Relaxed surfaces of Ga2O3 (R-3c)

Miller indices refer to the conventional cell with roughly a = 5.0 Å, c = 13.4 Å. A slab's termination, or an adsorbate's site, needn't be the most stable one. Unless it was free, the lattice is the bulk crystal's, which may come from another functional.

A (21-31) slab (28 Ga and 42 O atoms), relaxed in r2SCAN:
70
Lattice="5.3251 0 0 -1.6737 11.1777 0 0 0 25.4516" pbc="T T F"
O 0.823 8.951 6.487
O 3.463 0.839 7.124
O 2.987 5.866 7.215
Ga 1.774 10.266 7.303
Ga -0.425 8.703 7.759
O -0.322 3.569 7.924
O 3.317 9.527 8.169
Ga 4.253 5.183 8.322
Ga 1.698 6.485 8.264
Ga 4.209 1.872 8.367
O 0.71 1.316 8.538
O -0.119 6.981 8.475
O 0.662 9.852 8.972
Ga 1.225 3.105 9.063
O 1.335 4.979 9.343
Ga -0.714 11.038 9.649
O 3.002 2.64 9.664
O 2.443 7.386 9.747
Ga 2.31 9.259 10.048
O 3.923 5.253 10.213
O 2.799 11.098 10.293
O 0.3 2.771 10.697
Ga -0.987 7.12 10.661
O -1.12 8.967 10.843
Ga 1.977 5.687 10.952
Ga 4.041 3.556 11.247
O 1.8 0.3 11.295
O 0.51 6.621 11.712
Ga 1.631 2.117 11.802
O 1.522 9.276 11.827
Ga 3.728 0.113 12.016
O 2.221 4.104 11.965
O 3.136 6.736 12.257
O 3.517 1.98 12.425
Ga -0.35 9.738 12.412
O -0.525 4.339 13.027
Ga 1.669 7.759 13.039
O 3.507 10.761 13.194
Ga -0.735 6.206 13.436
O 0.772 2.215 13.486
Ga 1.361 4.202 13.649
O -0.204 8.221 13.624
O 0.808 10.876 13.74
Ga 4.277 2.763 14.205
O 1.192 6.019 14.157
Ga 1.015 0.632 14.5
O 2.438 8.53 14.609
O 2.693 3.549 14.755
Ga 2.305 10.377 14.79
O 4.395 1.066 15.239
O 3.845 6.399 15.159
Ga -0.991 8.238 15.403
O -1.125 10.111 15.704
O -0.009 3.68 15.788
Ga 2.032 6.458 15.803
O 1.658 1.341 16.109
Ga 1.767 3.214 16.389
O 0.657 7.645 16.48
O 2.282 5.004 16.913
O 1.437 10.516 16.977
Ga 4.064 1.136 17.13
Ga 4.108 4.447 17.085
Ga -0.38 11.012 17.188
O 3.327 7.97 17.283
O 3.314 2.75 17.528
Ga 1.743 8.794 17.693
Ga -0.456 7.23 18.148
O 0.005 0.454 18.236
O -0.47 5.48 18.327
O 0.495 8.546 18.965

A (11-29) slab (36 Ga and 54 O atoms), relaxed in r2SCAN:
90
Lattice="8.6336 0 0 -1.4389 8.7166 0 0 0 25.3324" pbc="T T F"
O 5.48 3.56 6.608
O 2.807 3.338 6.859
O -0.018 3.084 7.131
O 4.108 0.329 7.172
Ga 2.913 1.633 7.363
Ga 6.79 2.741 7.424
Ga 1.334 4.343 7.461
O 2.861 5.748 7.604
Ga 4.398 4.587 7.662
O 5.718 6.161 7.932
O 7.298 1.043 8.102
Ga 2.715 7.501 8.085
O 0.265 5.732 8.203
O 1.48 1.039 8.312
Ga 5.743 7.989 8.566
Ga 0.137 2.3 8.944
Ga 7.176 5.55 9.011
O 7.103 3.613 9.213
O 4.364 3.612 9.305
O 1.463 3.733 9.353
O 4.086 7.78 9.48
O 7.235 7.511 9.599
O 1.587 7.626 9.594
Ga 1.289 5.714 9.864
Ga 0.05 8.709 9.88
Ga 2.939 3.345 10.485
Ga 4.431 0.379 10.566
O 0.176 1.388 10.633
O 2.848 1.382 10.645
O 5.791 1.586 10.627
Ga 5.775 3.543 10.714
O 5.876 5.534 10.739
O 2.855 5.404 10.898
O -0.203 5.533 10.912
Ga 4.349 6.565 11.155
Ga 7.229 1.194 11.744
Ga 7.162 6.829 11.685
O 5.625 7.972 11.88
O -0.007 8.155 11.857
O 4.223 3.417 12.019
O 3.012 7.943 12.027
O 1.579 3.393 12.086
Ga 1.472 1.493 12.249
O 7.181 3.19 12.161
Ga -0.031 4.418 12.437
Ga 2.909 4.794 12.895
Ga 1.406 7.719 13.084
O 1.299 5.819 13.247
O 4.331 6.022 13.171
O -0.135 1.269 13.305
O 7.289 5.795 13.313
O 2.885 1.057 13.475
O 5.887 1.241 13.452
Ga 4.35 2.383 13.648
Ga 4.283 8.018 13.588
Ga 7.163 2.647 14.178
O 3.081 3.679 14.42
O 0.022 3.808 14.434
O 5.635 3.678 14.593
Ga 5.736 5.67 14.618
O 5.72 7.627 14.705
O 0.03 7.83 14.687
O 2.702 7.824 14.699
Ga 8.52 0.117 14.767
Ga -0.061 5.867 14.847
Ga 2.828 0.503 15.452
Ga 1.589 3.498 15.468
O 1.291 1.586 15.739
O 4.277 1.701 15.733
O 7.425 1.432 15.852
O 1.415 5.479 15.98
O 7.147 5.6 16.027
O 4.409 5.599 16.119
Ga 4.336 3.662 16.321
Ga 2.741 6.912 16.389
Ga 5.768 1.223 16.766
O 1.398 8.173 17.021
O 2.612 3.48 17.129
Ga 0.163 1.712 17.247
O 4.214 8.169 17.23
O 5.794 3.051 17.4
O 0.017 3.464 17.729
Ga 7.113 4.625 17.67
Ga 1.544 4.869 17.871
Ga 4.722 6.471 17.908
Ga -0.035 7.579 17.969
O 0.209 0.166 18.16
O 2.895 6.128 18.201
O 0.071 5.874 18.473
O 6.031 5.653 18.724

A (13-41) slab (36 Ga and 54 O atoms), relaxed in r2SCAN:
90
Lattice="8.8345 0 0 2.2009 9.1508 0 0 0 24.8008" pbc="T T F"
O 8.455 1.308 6.793
O 4.608 8.774 7.361
Ga 6.873 0.47 7.469
O 7.456 4.564 7.486
O 2.535 4.897 7.473
Ga 8.208 2.975 7.627
O 10.118 8.089 7.555
O 5.118 0.721 7.663
Ga 2.943 9.11 7.833
Ga 1.581 6.328 8.089
O 4.521 3.476 8.21
Ga 2.674 3.134 8.487
Ga 5.954 8.762 8.596
Ga 4.062 5.278 8.716
O 7.217 7.333 8.717
O 0.844 3.018 8.771
O 7.123 1.9 8.865
O 3.124 6.915 9
Ga 7.251 5.422 9.088
Ga 5.206 2.01 9.221
O 3.233 1.521 9.396
O 9.215 5.896 9.412
O 0.604 0.413 9.688
O 5.503 5.517 9.881
O 2.851 4.324 10.093
Ga 8.395 7.777 10.146
O 5.411 0.313 10.311
Ga 8.473 1.943 10.265
O 7.903 3.933 10.496
Ga 9.8 4.42 10.525
O 5.018 8.287 10.461
Ga 3.034 7.798 10.669
Ga 2.333 1 11.005
O 5.265 2.859 11.024
O 9.996 7.873 11.175
O 1.183 2.557 11.396
O 7.518 6.673 11.378
Ga 4.163 4.332 11.476
Ga 5.648 6.829 11.533
O 7.407 1.499 11.756
O 3.681 6.303 11.783
Ga 5.416 1.049 12.045
Ga 6.872 3.506 12.023
O 9.896 5.186 12.277
O 3.284 9.065 12.3
O 3.533 1.1 12.501
O 5.755 4.979 12.524
Ga 8.78 6.66 12.778
Ga 10.236 9.117 12.756
O 3.136 3.863 13.018
O 8.244 8.667 13.045
Ga 1.169 3.337 13.268
Ga 2.654 5.833 13.324
O 8.134 3.493 13.423
O 5.634 7.609 13.405
O 5.655 2.293 13.626
Ga 2.282 0.015 13.796
O 10.386 7.306 13.776
Ga 3.783 2.367 14.131
O 1.799 1.878 14.34
Ga 5.851 5.745 14.275
O 7.748 6.232 14.305
O 8.04 0.702 14.49
Ga 7.178 8.223 14.536
Ga 7.256 2.389 14.654
O 3.966 5.841 14.707
O 1.314 4.649 14.919
O 4.012 0.602 15.113
O 6.437 4.269 15.389
O 3.584 8.644 15.405
Ga 10.446 8.156 15.58
Ga 8.4 4.744 15.712
O 3.692 3.25 15.801
O 8.528 8.265 15.936
O 5.972 7.147 16.03
O 8.435 2.832 16.084
Ga 2.755 4.888 16.084
Ga 0.863 1.404 16.204
Ga 4.143 7.031 16.314
O 2.296 6.69 16.591
Ga 5.236 3.838 16.712
Ga 3.874 1.055 16.968
O 8.333 0.294 17.138
O 5.533 2.076 17.246
Ga 7.444 7.19 17.174
Ga 6.578 0.545 17.332
O 4.282 5.268 17.327
O 8.196 5.601 17.314
O 2.209 1.391 17.44
O 7.196 8.857 18.007

A (02-27) slab (32 Ga and 48 O atoms), relaxed in r2SCAN:
80
Lattice="4.9846 0 0 2.4923 13.4816 0 0 0 25.382" pbc="T T F"
O 5.411 4.106 6.758
O 4.487 0.891 7.166
Ga 5.134 5.791 7.202
O 4.36 7.46 7.179
Ga 4.759 2.61 7.615
O 1.836 6.479 7.766
Ga 2.736 8.233 7.801
O 3.329 10.026 7.843
O 3.101 3.315 8.212
Ga 4.857 10.883 8.468
Ga 2.679 5.056 8.637
O 6.033 9.152 8.611
O 4.163 12.662 8.585
Ga 7.453 13.444 8.639
O 4.397 5.702 9.027
O 0.724 1.999 9.248
Ga 5.014 7.686 9.217
O 6.465 11.77 9.195
O 3.265 8.161 9.678
Ga 2.46 10.205 9.715
Ga 2.444 2.506 9.808
O 3.453 0.908 10.042
O 1.741 4.519 10.121
O 4.205 10.731 10.322
Ga 4.911 12.831 10.38
Ga 5.026 5.074 10.746
O 5.805 7.04 10.793
O 4.006 3.475 10.937
O 3.224 13.417 11.008
Ga 4.965 1.785 11.094
Ga 2.527 7.66 11.381
O 6.724 9.577 11.422
O 1.713 2.498 11.725
O 3.508 6.037 11.678
Ga 2.53 4.397 12.018
Ga 4.988 10.216 11.965
O 5.713 12.123 12.061
O 4.025 8.599 12.369
O 5.793 5.089 12.578
Ga 2.463 12.774 12.588
O 4.176 1.201 12.804
Ga 5.014 6.997 12.794
O 3.452 11.172 13.013
O 1.764 7.649 13.321
Ga 2.455 1.893 13.364
Ga 2.489 9.555 13.417
O 1.477 0.253 13.704
O 3.272 3.792 13.657
O 5.738 10.194 13.96
Ga 4.949 12.112 14.001
Ga 5.004 4.505 14.288
O 0.978 2.815 14.445
O 4.253 6.354 14.374
Ga 4.943 1.216 14.636
O 6.657 12.731 14.59
Ga 2.566 6.94 15.002
O 3.272 9.04 15.06
O 3.243 1.771 15.261
O 1.531 5.382 15.34
Ga 2.54 3.784 15.574
Ga 5.017 9.567 15.667
O 4.212 11.61 15.704
O 4.261 4.291 16.134
O 5.996 8.001 16.187
Ga 2.463 12.085 16.165
O 0.588 0.588 16.355
Ga 2.306 1.233 16.745
Ga 5.008 6.328 16.743
O 3.313 7.109 16.797
O 6.428 10.619 16.771
Ga 2.62 8.888 16.914
O 1.884 2.975 17.17
O 4.148 9.745 17.539
Ga 4.741 11.539 17.581
O 5.641 13.293 17.617
Ga 5.21 3.68 17.767
Ga 4.835 0.498 18.18
O 5.482 5.399 18.216
O 3.117 12.312 18.203
O 4.558 2.184 18.624
